Relaxed surfaces of TlBi15O8F32 (P1)

Miller indices refer to the conventional cell with roughly a = 11.8 Å, b = 8.0 Å, c = 8.0 Å, alpha = 95.2°, beta = 90.2°, gamma = 90.2°. A slab's termination, or an adsorbate's site, needn't be the most stable one. Unless it was free, the lattice is the bulk crystal's, which may come from another functional.

A (100) slab (15 Bi, 32 F, 8 O and 1 Tl atoms), relaxed in r2SCAN+rVV10 with the first 24 atoms held:
56
Lattice="8.0147 0 0 -0.5934 8.022 0 0 0 25.8978" pbc="T T F"
F 2.181 1.175 10.945
F 2.773 4.331 10.942
F 7.091 0.295 10.964
F 5.839 5.149 10.955
Bi 4.916 2.963 11.321
Bi 0.633 7.008 11.33
Bi 4.386 7.217 11.316
Bi 0.673 3.224 11.35
F 4.963 1.02 12.711
F 6.745 3.098 12.735
F 0.634 5.06 12.729
F 2.477 7.1 12.692
F 0.787 0.844 13.239
F 2.523 2.944 13.273
F 4.417 4.874 13.278
F 6.312 6.883 13.267
Bi 6.887 0.696 14.66
Bi 2.6 0.951 14.684
Bi 2.494 4.761 14.656
Bi 6.273 4.923 14.66
F 5.3 2.743 15.038
F 0.361 3.663 15.019
F 1.137 6.858 14.955
F 4.191 7.622 15.06
F 4.804 0.98 7.4
F 6.731 2.92 7.413
F 0.467 5.022 7.41
F 2.417 6.938 7.399
Bi 2.933 0.7 8.694
Bi 6.584 1.039 8.709
Bi 6.627 4.702 8.717
Bi 2.252 5.051 8.706
F 1.376 2.813 9.079
F 4.453 3.639 9.073
F 5.122 6.812 9.062
F 0.171 7.686 9.077
O 4.759 1.042 10.025
O 6.776 2.885 10.049
O 0.435 5.066 10.044
O 2.481 6.908 10.019
O 0.763 1.094 15.896
O 6.53 6.847 15.918
O 2.689 2.966 16.012
O 4.389 5.067 16.007
F 3.045 0.143 16.922
F 6.239 1.122 16.937
F 6.672 4.194 16.893
F 1.483 5.347 17.089
Tl 0.352 7.225 17.182
Bi 0.87 2.82 17.317
Bi 4.542 3.237 17.301
Bi 4.805 6.879 17.309
F 0.928 0.917 18.546
F 6.716 6.678 18.52
F 2.649 3.039 18.604
F 4.533 5.006 18.613

A (100) slab (15 Bi, 32 F, 8 O and 1 Tl atoms), relaxed in r2SCAN+rVV10 with the first 24 atoms held:
56
Lattice="8.0147 0 0 -0.5934 8.022 0 0 0 25.8074" pbc="T T F"
F 3.063 0.241 10.864
F 6.176 1.122 10.884
F 6.673 4.207 10.867
F 1.536 5.278 10.9
Bi 0.802 2.911 11.25
Tl 0.378 7.202 11.241
Bi 4.579 3.171 11.253
Bi 4.689 6.944 11.25
F 0.845 1.002 12.628
F 6.592 6.864 12.627
F 2.638 3.059 12.657
F 4.528 5.007 12.659
F 1.836 6.867 13.072
F 4.653 0.678 13.172
F 6.369 2.831 13.191
F 0.327 4.644 13.214
Bi 2.697 0.688 14.547
Bi 6.482 0.927 14.585
Bi 6.423 4.694 14.562
Bi 2.153 4.908 14.561
F 5.004 6.742 14.935
F 1.283 2.739 14.972
F 4.291 3.589 14.961
F 0.014 7.679 14.991
F 0.794 0.923 7.312
F 2.618 2.938 7.335
F 4.399 4.994 7.345
F 6.434 6.859 7.348
Bi 6.964 0.627 8.625
Bi 2.558 0.998 8.648
Bi 2.541 4.696 8.618
Bi 6.206 4.964 8.642
F 1.186 6.859 8.854
F 5.278 2.743 9
F 0.349 3.643 8.962
F 4.215 7.605 9.034
O 0.741 1.031 9.928
O 2.667 2.934 10.002
O 4.378 5.038 9.989
O 6.551 6.824 9.972
O 4.635 1.009 15.848
O 2.358 6.871 15.82
O 6.663 2.842 15.87
O 0.316 5.03 15.864
F 6.935 0.235 16.848
F 2.035 1.098 16.828
F 2.624 4.28 16.822
F 5.699 5.086 16.836
Bi 4.823 2.853 17.184
Bi 0.456 3.218 17.211
Bi 0.542 6.886 17.182
Bi 4.182 7.208 17.172
F 4.674 0.959 18.48
F 6.609 2.901 18.494
F 0.345 4.997 18.495
F 2.326 6.888 18.474

A (1-11) slab (45 Bi, 96 F, 24 O and 3 Tl atoms), relaxed in r2SCAN+rVV10 with the first 64 atoms held:
168
Lattice="10.9284 0 0 5.2947 13.2027 0 0 0 29.9388" pbc="T T F"
F 0.469 0.038 12.147
F 5.761 0.097 12.081
F 3.009 6.7 12.126
F 8.472 6.727 12.098
F 10.508 2.393 12.511
F 5.166 2.531 12.828
F 7.786 9.086 12.786
F 13.188 9.09 12.768
Bi 8.272 3.178 13.316
Bi 5.531 9.778 13.321
Bi 10.956 9.774 13.332
Bi 2.944 3.229 13.419
F 5.751 7.448 13.524
F 8.524 0.8 13.555
F 3.103 0.892 13.647
F 11.139 7.435 13.567
F 9.628 4.991 13.816
F 12.297 11.594 13.831
F 6.9 5.001 13.902
F 12.341 5.021 13.873
F 6.851 11.57 13.879
F 9.562 11.618 13.934
F 15.03 11.617 13.893
F 4.178 5.105 14.115
Bi 10.779 0.836 14.451
Bi 5.335 0.884 14.54
Bi 7.927 7.416 14.468
Bi 13.398 7.436 14.474
O 1.351 2.561 14.938
O 6.87 2.511 14.995
O 3.994 9.131 14.953
O 9.46 9.125 14.976
O 9.572 2.641 15.087
O 6.735 9.194 15.192
O 12.179 9.247 15.179
O 4.134 2.701 15.268
Bi 11.028 4.326 15.646
Bi 13.709 10.942 15.645
Tl 5.648 4.342 15.706
Bi 8.233 10.917 15.672
F 6.392 6.558 16.064
F 9.465 0.147 16.187
F 11.994 6.746 16.178
F 1.239 0.187 16.257
F 4.001 0.189 16.285
F 6.745 0.184 16.338
F 9.248 6.818 16.369
F 3.736 6.862 16.363
F 5.02 10.923 16.534
F 10.474 10.955 16.549
F 2.282 4.346 16.564
F 7.848 4.363 16.604
Bi 2.536 2.013 16.841
Bi 8.054 2.035 16.83
Bi 5.171 8.583 16.811
Bi 10.673 8.603 16.799
F 5.912 2.63 17.428
F 11.204 2.69 17.362
F 8.452 9.292 17.407
F 13.915 9.32 17.379
F 5.023 4.986 17.792
F 7.702 11.682 18.049
F 10.608 5.124 18.109
F 13.229 11.679 18.067
F 10.441 13.032 7.425
F 7.768 6.446 7.461
F 13.277 6.35 7.453
F 16.018 13.086 7.567
Bi 2.878 0.541 8.122
F 11.205 4.862 8.126
Bi 5.542 7.144 8.121
Bi 11.021 7.107 8.11
Bi 8.486 0.641 8.245
F 5.716 4.911 8.173
F 8.429 11.475 8.167
F 13.909 11.599 8.248
F 4.112 2.363 8.615
F 12.258 8.913 8.615
F 6.77 8.98 8.649
F 9.618 8.995 8.626
F 1.498 2.371 8.68
F 6.956 2.446 8.656
F 4.128 9.023 8.68
F 9.612 2.492 8.997
Bi 10.575 11.5 9.046
Bi 2.398 4.804 9.09
Bi 7.893 4.872 9.105
Bi 5.148 11.502 9.192
O 4.022 6.541 9.673
O 9.494 6.544 9.655
O 6.762 13.095 9.723
O 12.173 13.192 9.662
O 4.132 0.022 9.85
O 6.737 6.631 9.885
O 12.208 6.562 9.872
O 9.643 0.076 10.002
Bi 5.602 1.788 10.331
Bi 8.281 8.415 10.312
Bi 13.715 8.37 10.335
Tl 11.165 1.744 10.434
F 11.846 3.987 10.729
F 6.494 4.151 10.787
F 9.245 10.737 10.791
F 14.71 10.768 10.896
F 11.944 10.835 11.006
F 3.741 4.252 11.076
F 9.129 4.325 11.089
F 6.531 10.809 11.085
F 7.754 1.759 11.32
F 10.507 8.328 11.265
F 5.005 8.355 11.283
F 2.388 1.761 11.358
Bi 5.163 6.003 11.518
Bi 10.594 5.981 11.546
Bi 7.894 12.606 11.572
Bi 13.249 12.598 11.579
Bi 2.835 5.761 18.529
Bi 8.356 5.769 18.631
Bi 5.539 12.406 18.598
Bi 11.039 12.353 18.592
F 3.003 3.406 18.82
F 11.198 10.035 18.821
F 8.587 3.478 18.889
F 5.647 10.04 18.855
F 4.15 7.575 19.127
F 12.354 7.651 19.059
F 7.08 0.899 19.18
F 1.599 0.962 19.154
F 6.891 7.626 19.18
F 9.61 7.681 19.201
F 4.3 0.97 19.326
F 9.791 1.047 19.347
Bi 5.269 3.348 19.805
Bi 7.872 9.923 19.763
Bi 13.42 9.976 19.76
Bi 10.784 3.478 19.904
O 6.81 5.123 20.224
O 4.129 5.2 20.336
O 12.369 5.269 20.288
O 9.43 11.694 20.254
O 14.905 11.77 20.262
O 12.164 11.723 20.506
O 6.682 11.839 20.455
O 9.563 5.314 20.552
Tl 11.011 7.056 20.797
Bi 2.976 0.234 21.026
Bi 5.455 6.927 21.02
Bi 8.47 0.319 21.055
F 3.811 2.787 21.413
F 9.294 2.797 21.439
F 12.003 8.985 21.367
F 9.459 9.252 21.406
F 6.563 9.387 21.488
F 3.937 9.477 21.522
F 6.629 2.831 21.562
F 11.996 3.125 21.777
F 10.628 0.326 21.929
F 5.167 0.163 21.989
Bi 7.884 4.701 22.035
Bi 2.608 4.845 22.036
F 3.286 6.944 22.019
F 7.744 6.882 21.977
Bi 10.596 11.146 21.994
Bi 5.17 11.258 22.034
F 5.668 5.335 22.632
F 11.613 6.153 22.68
F 8.419 11.83 22.663
F 13.925 11.968 22.72

A (11-1) slab (45 Bi, 96 F, 24 O and 3 Tl atoms), relaxed in r2SCAN+rVV10 with the first 64 atoms held:
168
Lattice="10.9284 0 0 5.3377 13.2603 0 0 0 29.6578" pbc="T T F"
F 5.063 6.516 11.836
F 10.517 6.524 11.871
F 7.743 13.115 11.911
F 13.105 13.138 11.874
F 5.697 4.132 12.522
F 11.237 4.174 12.507
F 13.862 10.751 12.488
F 8.441 10.733 12.617
Bi 2.484 3.403 13.052
Bi 7.956 3.41 13.072
Bi 5.189 10.059 13.059
F 15.846 12.546 13.126
Bi 10.673 10.017 13.151
F 0.95 1.612 13.333
F 2.344 5.752 13.365
F 7.745 5.768 13.357
F 10.503 12.377 13.427
F 6.551 1.635 13.552
F 6.577 8.228 13.633
F 3.874 8.26 13.559
F 3.805 1.527 13.725
F 9.339 8.207 13.652
F 12.083 8.161 13.68
F 9.221 1.559 13.756
Bi 5.513 5.733 14.243
Bi 11.017 5.744 14.24
Bi 13.61 12.379 14.238
Bi 8.281 12.328 14.341
O 4.018 4.031 14.72
O 9.48 4.052 14.711
O 12.207 10.638 14.722
O 6.689 10.714 14.727
O 6.736 3.944 14.94
O 12.221 3.901 14.905
O 14.91 10.644 14.882
O 9.472 10.536 15.038
Bi 10.656 2.242 15.398
Bi 5.23 2.263 15.407
Bi 7.874 8.867 15.441
Bi 13.392 8.889 15.453
F 6.854 6.436 15.995
F 12.336 6.383 16.005
F 6.75 13.05 16.043
F 12.238 13.014 16.044
F 14.965 13.077 15.985
F 4.12 6.368 16.076
F 9.588 6.401 16.051
F 3.009 2.196 16.323
F 8.472 2.235 16.328
F 11.25 8.773 16.288
F 5.613 8.861 16.296
F 9.516 12.907 16.256
Bi 2.79 4.56 16.569
Bi 8.266 4.597 16.572
Bi 5.437 11.217 16.561
Tl 10.986 11.179 16.61
F 5.032 3.885 17.129
F 10.505 3.877 17.095
F 7.62 10.499 17.132
F 13.185 10.476 17.17
F 8.376 8.112 17.746
F 5.751 1.535 17.765
F 11.139 1.493 17.781
F 13.883 8.094 17.875
F 3.095 0.213 7.207
F 5.759 6.82 7.221
F 11.184 6.861 7.219
F 8.574 0.246 7.354
Bi 2.488 6.12 7.877
Bi 7.963 6.059 7.896
Bi 10.623 12.759 7.89
F 5.103 1.74 8.022
F 7.81 8.319 8.002
F 13.225 8.37 8.005
Bi 5.203 12.7 7.99
F 10.657 1.707 8.178
F 12.167 4.316 8.348
F 3.866 4.232 8.41
F 6.718 4.255 8.389
F 12.006 10.842 8.445
F 9.393 10.94 8.362
F 14.864 10.899 8.449
F 9.352 4.171 8.475
F 6.575 10.795 8.467
Bi 2.901 1.721 8.902
Bi 5.641 8.36 8.885
Bi 11.058 8.381 8.887
Bi 8.468 1.701 9.057
O 4.017 6.678 9.435
O 9.494 6.651 9.45
O 6.822 0.055 9.479
O 6.769 13.25 9.452
O 6.772 6.574 9.647
O 12.219 6.608 9.645
O 9.44 13.246 9.653
O 14.959 13.187 9.795
Bi 5.228 4.816 10.081
Bi 10.744 4.851 10.099
Bi 13.346 11.442 10.142
Bi 7.942 11.458 10.152
F 4.215 2.459 10.644
F 6.941 9.026 10.637
F 12.387 9.076 10.632
F 1.516 2.363 10.786
F 6.946 2.391 10.841
F 4.221 8.999 10.798
F 9.673 8.978 10.818
F 9.708 2.298 10.955
F 8.508 4.84 11.077
F 2.994 4.87 11.058
F 5.796 11.409 11.059
F 11.109 11.483 11.086
Bi 5.625 0.582 11.325
Bi 8.338 7.203 11.321
Bi 13.822 7.228 11.315
Tl 0.255 0.557 11.354
Bi 7.861 0.748 18.291
Bi 2.399 0.768 18.309
Bi 5.114 7.348 18.317
Bi 10.561 7.409 18.308
F 10.348 9.896 18.384
F 2.24 3.117 18.601
F 7.778 3.099 18.614
F 11.685 12.242 18.583
F 5.005 9.711 18.679
F 6.335 12.296 18.829
F 3.764 5.579 18.879
F 9.197 5.671 18.88
F 11.95 5.587 19.008
F 6.497 5.475 19.116
F 14.541 12.131 19.126
F 9.03 12.186 19.103
Bi 10.944 3.138 19.545
Bi 5.53 3.163 19.541
Bi 8.159 9.818 19.503
Bi 13.703 9.741 19.594
O 6.767 7.96 19.829
O 3.982 1.401 19.996
O 9.467 1.366 20.005
O 12.13 8.066 19.982
O 1.257 1.319 20.224
O 6.745 1.264 20.178
O 3.936 7.881 20.213
O 9.44 8.031 20.174
Bi 7.815 6.327 20.782
Bi 13.263 6.261 20.77
Bi 10.435 12.893 20.77
Bi 15.96 12.906 20.797
F 4.016 3.754 21.236
F 6.848 3.754 21.241
F 12.305 3.79 21.219
F 6.684 10.439 21.209
F 12.142 10.4 21.217
F 9.529 10.457 21.187
F 9.476 3.694 21.259
F 14.979 10.226 21.518
F 11.059 6.32 21.621
Tl 5.524 8.601 21.566
Bi 2.79 1.94 21.744
Bi 8.242 1.873 21.749
Bi 10.934 8.581 21.743
F 8.334 12.937 21.72
F 13.802 12.887 21.715
F 5.696 6.38 21.774
F 5.066 1.167 22.399
F 10.507 1.17 22.436
F 13.106 7.802 22.413
F 7.561 8.044 22.381

A (001) slab (30 Bi, 64 F, 16 O and 2 Tl atoms), relaxed in r2SCAN+rVV10 with the first 46 atoms held:
112
Lattice="8.0147 0 0 0.1481 11.8516 0 0 0 29.0187" pbc="T T F"
Bi 4.471 4.696 11.421
Bi 0.504 10.609 11.402
F 6.299 3.283 11.563
F 2.341 9.203 11.557
Bi 0.228 4.668 11.682
Bi 4.282 10.608 11.661
F 7.93 1.002 12.141
F 3.993 6.902 12.1
F 6.375 10.999 12.695
F 2.328 5.083 12.787
F 8.044 8.654 13.145
Bi 2.049 1.37 13.237
Bi 6.126 7.307 13.203
F 3.972 2.749 13.342
Bi 5.828 1.368 13.399
Bi 1.856 7.309 13.417
O 3.946 0.038 13.532
F 0.189 3.3 13.525
O 8.025 5.999 13.529
F 4.231 9.212 13.505
F 5.394 5.074 13.605
F 1.238 10.972 13.767
O 6.099 0.067 15.332
F 0.692 1.083 15.336
F 4.706 6.945 15.252
F 5.866 2.771 15.351
O 2.049 6.058 15.377
F 1.538 8.808 15.367
F 6.295 9.254 15.362
Bi 4.391 10.631 15.434
Bi 0.188 4.709 15.466
F 2.031 3.347 15.565
Bi 3.94 4.724 15.675
Tl 8.095 10.641 15.692
F 3.745 0.982 16.1
F 7.732 6.894 16.189
F 6.052 5.082 16.773
F 2.172 11.024 16.751
Bi 5.848 1.388 17.194
Bi 1.806 7.344 17.218
F 3.763 8.719 17.2
F 7.763 2.81 17.335
Bi 1.561 1.365 17.45
O 3.735 6.036 17.53
Bi 5.591 7.307 17.457
O 7.716 0.131 17.563
F 5.925 6.356 7.229
F 1.928 0.211 7.273
F 6.545 2.918 7.334
F 6.782 9.179 7.298
O 6.882 11.844 7.318
F 2.584 3.249 7.406
O 2.712 5.958 7.362
F 2.064 9.037 7.355
Bi 4.481 4.702 7.64
Bi 5.056 10.598 7.578
Bi 0.855 4.61 7.652
Tl 0.543 10.548 7.76
F 4.48 0.933 8.067
F 0.46 6.846 8.146
F 4.533 8.518 8.621
Bi 6.55 1.478 8.946
F 0.566 2.674 8.928
Bi 2.498 7.403 8.972
F 7.142 4.911 9.173
F 3.32 10.829 9.23
Bi 2.35 1.145 9.438
F 4.523 3.295 9.43
O 4.465 5.953 9.445
Bi 6.372 7.15 9.407
O 0.419 0.078 9.528
F 1.803 4.906 9.547
F 0.509 9.139 9.54
F 5.936 10.729 9.498
F 4.855 0.912 11.11
F 1.033 6.813 11.154
F 2.087 2.681 11.335
F 6.028 8.612 11.262
O 6.353 5.97 11.388
O 2.239 0.01 11.467
F 3.93 3.366 17.529
F 7.99 9.293 17.541
F 1.128 5.165 17.699
F 5.267 11.056 17.666
F 4.279 1.149 19.296
F 0.308 7.089 19.295
O 5.593 6.058 19.429
F 5.51 8.714 19.413
O 1.533 0.105 19.47
F 1.458 2.79 19.462
Bi 3.678 4.825 19.475
Bi 7.769 10.755 19.464
F 6.948 1.153 19.826
F 2.982 7.065 19.788
F 5.498 3.385 19.876
Bi 7.546 4.589 19.942
F 1.563 9.291 19.857
Bi 3.598 10.54 19.943
F 1.588 5.152 20.807
F 5.673 11.071 20.803
Bi 1.467 1.353 21.248
Bi 5.116 1.464 21.234
Bi 5.55 7.289 21.224
Bi 1.172 7.399 21.225
F 3.393 2.845 21.372
F 7.458 8.771 21.358
O 3.284 0.196 21.52
O 7.351 6.122 21.504
F 7.495 3.233 21.59
F 4.275 5.505 21.644
F 3.539 9.151 21.573
F 0.346 11.418 21.668
